Relaxed structures: Pnma CaSnO3(100) on F-43m SiC(110)

1 cell of CaSnO3(100) on 3 of SiC(110), with [001] along [1-1-2]; the film is strained by −3.3% and −4.4% in the plane and +2.9% along its normal. The learned potential PET-MAD placed the film on the substrate, for up to three pairs of terminations. DFT then relaxed up to 6 Å on each side of the interface, with the rest of the substrate held and the rest of the film rigid, and the same atoms of each slab alone.

The interface (36 C, 14 Ca, 42 O, 36 Si and 14 Sn atoms), relaxed in r2SCAN+rVV10:
142
Lattice="3.0762 4.3503 0 -6.1523 4.3503 0 0 0 51.2" pbc="T T F"
C -0.002 1.129 6.789
C -3.079 5.479 6.789
C -0.002 5.479 6.789
Si -1.542 1.952 7.027
Si -4.618 6.303 7.027
Si -1.542 6.303 7.027
Si -0.001 0.003 8.258
C -4.616 3.291 8.296
C -1.54 3.291 8.296
C 1.536 3.291 8.296
Si -3.077 4.353 8.258
Si -0.001 4.353 8.258
C -0.002 1.084 9.84
C -3.078 5.435 9.84
C -0.002 5.435 9.84
Si -1.539 2.173 9.867
Si 1.537 2.173 9.867
Si -1.539 6.523 9.867
Si -0.001 0.002 11.381
C -4.616 3.267 11.385
C -1.54 3.267 11.385
C 1.536 3.267 11.385
Si -3.077 4.353 11.381
Si -0.001 4.353 11.381
C 0 1.088 12.92
Si -1.538 2.175 12.92
Si 1.538 2.175 12.92
C -3.076 5.438 12.92
C 0 5.438 12.92
Si -1.538 6.525 12.92
Si 0 0 14.458
C -4.614 3.263 14.458
C -1.538 3.263 14.458
C 1.538 3.263 14.458
Si -3.076 4.35 14.458
Si 0 4.35 14.458
C 0 1.088 15.996
Si -1.538 2.175 15.996
Si 1.538 2.175 15.996
C -3.076 5.438 15.996
C 0 5.438 15.996
Si -1.538 6.525 15.996
Si 0 0 17.534
C -4.614 3.263 17.534
C -1.538 3.263 17.534
C 1.538 3.263 17.534
Si -3.076 4.35 17.534
Si 0 4.35 17.534
C 0 1.091 19.075
Si -1.536 2.18 19.088
C -3.074 5.437 19.071
C 0.003 5.44 19.067
Si -4.611 6.525 19.077
Si -1.538 6.526 19.065
C -1.531 3.273 20.645
C 1.541 3.263 20.622
Si -6.146 4.35 20.608
Si -3.082 4.347 20.607
Si 0.011 4.356 20.601
C -1.536 7.605 20.585
C -3.081 5.455 22.146
C 0.026 5.455 22.118
Si -1.532 6.522 22.142
C -0.005 1.095 22.159
Si -1.524 2.179 22.212
Si -4.618 6.518 22.163
Si -3.133 4.272 23.578
Si 0.013 4.393 23.613
C -1.53 7.595 23.584
Si -3.012 8.602 23.599
C 1.542 3.283 23.713
C -1.531 3.356 23.721
O -0.106 5.276 25.017
O 0.144 0.705 25.05
O -3.152 5.002 25.188
Sn -4.652 6.441 25.59
Sn -1.441 3.891 25.952
Ca -1.417 7.117 26.017
Ca 1.603 5.082 26.558
O 0.16 3.05 26.693
O -3.422 7.074 27.103
O -2.478 2.789 27.389
O -1.334 5.29 27.413
O -5.473 5.183 27.797
Ca -3.275 4.986 28.55
O 1.129 4.542 28.739
Sn -0.215 5.948 29.007
Sn -3.185 8.136 28.968
Ca -0.102 2.613 29.172
O -4.401 3.181 29.307
O -1.494 4.839 30.129
O -3.891 6.58 30.073
O 0.094 0.51 30.707
O -2.302 2.205 30.707
Ca -1.75 6.971 31.49
O 0.194 3.194 31.61
Sn -1.694 3.788 31.874
Sn -4.77 5.963 31.873
O -3.582 4.382 32.137
Ca 1.438 4.956 32.257
O -1.083 5.371 33.038
O -3.481 7.066 33.039
O 0.454 1.021 33.632
O -1.944 2.716 33.632
Ca -3.176 4.956 34.415
O 1.033 4.382 34.536
Sn -0.156 5.963 34.799
Sn -3.232 8.138 34.798
O -4.421 3.193 35.061
Ca -0.212 2.62 35.181
O -1.445 4.861 35.965
O -3.84 6.555 35.965
O 0.094 0.51 36.556
O -2.302 2.205 36.557
Ca -1.75 6.971 37.34
O 0.194 3.194 37.459
Sn -1.694 3.788 37.723
Sn -4.77 5.963 37.722
O -3.582 4.382 37.986
Ca 1.438 4.956 38.106
O -1.083 5.371 38.888
O -3.481 7.066 38.889
O 0.441 0.999 39.455
O -1.96 2.697 39.455
Ca -3.19 4.938 40.247
O 1.035 4.384 40.401
Sn -0.161 5.965 40.661
Sn -3.229 8.134 40.661
Ca -0.237 2.588 40.947
O -4.436 3.173 40.973
O -1.403 4.732 41.719
O -3.977 6.553 41.721
O 0.095 0.558 42.384
O -2.261 2.221 42.385
Ca -1.752 6.973 43.356
Sn -1.69 3.835 43.541
Sn -4.727 5.982 43.543
O -3.596 4.361 43.951
Ca 1.415 4.927 44.089
O -0.316 2.474 44.244
O -0.769 5.279 44.464
O -3.675 7.337 44.463

The strained slab of Pnma CaSnO3(100) alone (14 Ca, 42 O and 14 Sn atoms), relaxed in r2SCAN+rVV10:
70
Lattice="3.0762 4.3503 0 -6.1523 4.3503 0 0 0 33.6" pbc="T T F"
O -2.54 2.385 7.138
O -5.8 4.69 7.137
O -3.019 5.165 7.392
Ca -1.651 7.099 7.494
O 0.277 3.301 7.641
Sn -1.621 3.823 8.062
Sn -4.75 6.035 8.062
Ca 1.508 5.042 8.245
O -1.05 5.438 9.209
O -3.418 7.113 9.208
O 0.661 1.11 9.883
O -1.916 2.932 9.883
O 1.116 4.487 10.625
Ca -3.082 5.076 10.632
Sn -0.082 6.046 10.939
Sn -3.167 8.227 10.938
O -4.353 3.278 11.193
Ca -0.132 2.723 11.358
O -1.363 4.965 12.14
O -3.76 6.66 12.14
O 0.163 0.597 12.71
O -2.233 2.292 12.71
Ca -1.68 7.059 13.493
O 0.264 3.281 13.613
Sn -1.625 3.875 13.877
Sn -4.701 6.051 13.876
O -3.512 4.47 14.14
Ca 1.507 5.043 14.26
O -1.014 5.458 15.041
O -3.412 7.153 15.042
O 0.523 1.109 15.635
O -1.875 2.804 15.635
Ca -3.107 5.043 16.418
O 1.102 4.47 16.539
Sn -0.087 6.051 16.802
Sn -3.163 8.226 16.801
O -4.351 3.281 17.064
Ca -0.143 2.707 17.184
O -1.376 4.949 17.968
O -3.771 6.643 17.968
O 0.163 0.597 18.559
O -2.233 2.292 18.56
Ca -1.68 7.059 19.343
O 0.264 3.281 19.462
Sn -1.625 3.875 19.726
Sn -4.701 6.051 19.725
O -3.512 4.47 19.989
Ca 1.507 5.043 20.109
O -1.014 5.458 20.89
O -3.412 7.153 20.892
O 0.511 1.086 21.457
O -1.89 2.785 21.458
Ca -3.121 5.026 22.25
O 1.104 4.472 22.404
Sn -0.092 6.052 22.663
Sn -3.16 8.222 22.664
Ca -0.168 2.676 22.951
O -4.367 3.26 22.976
O -1.334 4.819 23.722
O -3.907 6.64 23.724
O 0.165 0.646 24.387
O -2.192 2.309 24.388
Ca -1.682 7.061 25.359
Sn -1.621 3.922 25.544
Sn -4.658 6.07 25.546
O -3.527 4.448 25.954
Ca 1.485 5.015 26.092
O -0.246 2.561 26.247
O -0.7 5.367 26.467
O -3.605 7.424 26.466
